Relaxed crystal structures

Sr2TaMoO6 (Fm-3m), relaxed in r2SCAN+U:
{"group": "Fm-3m", "cell": {"a": 8.101}, "sites": [["Sr", "8c", 0.25, 0.25, 0.25], ["Ta", "4a", 0, 0, 0], ["Mo", "4b", 0.5, 0.5, 0.5], ["O", "24e", 0.2433, 0, 0]]}

BaMoSi2O6 (I4/m), relaxed in r2SCAN+U:
{"group": "I4/m", "cell": {"a": 7.371, "c": 11.123}, "sites": [["Ba", "4d", 0, 0.5, 0.25], ["Mo", "4e", 0, 0, 0.1207], ["Si", "8h", 0.306, 0.2596, 0], ["O", "16i", 0.2363, 0.1671, 0.1226], ["O", "8h", 0.5274, 0.245, 0]]}

BaMo2O4 (Cmcm), relaxed in r2SCAN+U:
{"group": "Cmcm", "cell": {"a": 3.348, "b": 10.379, "c": 10.887}, "sites": [["Ba", "4c", 0, 0.3865, 0.25], ["Mo", "8f", 0, 0.1307, 0.0648], ["O", "4c", 0, 0.0736, 0.25], ["O", "4b", 0, 0.5, 0], ["O", "8f", 0, 0.2461, 0.599]]}
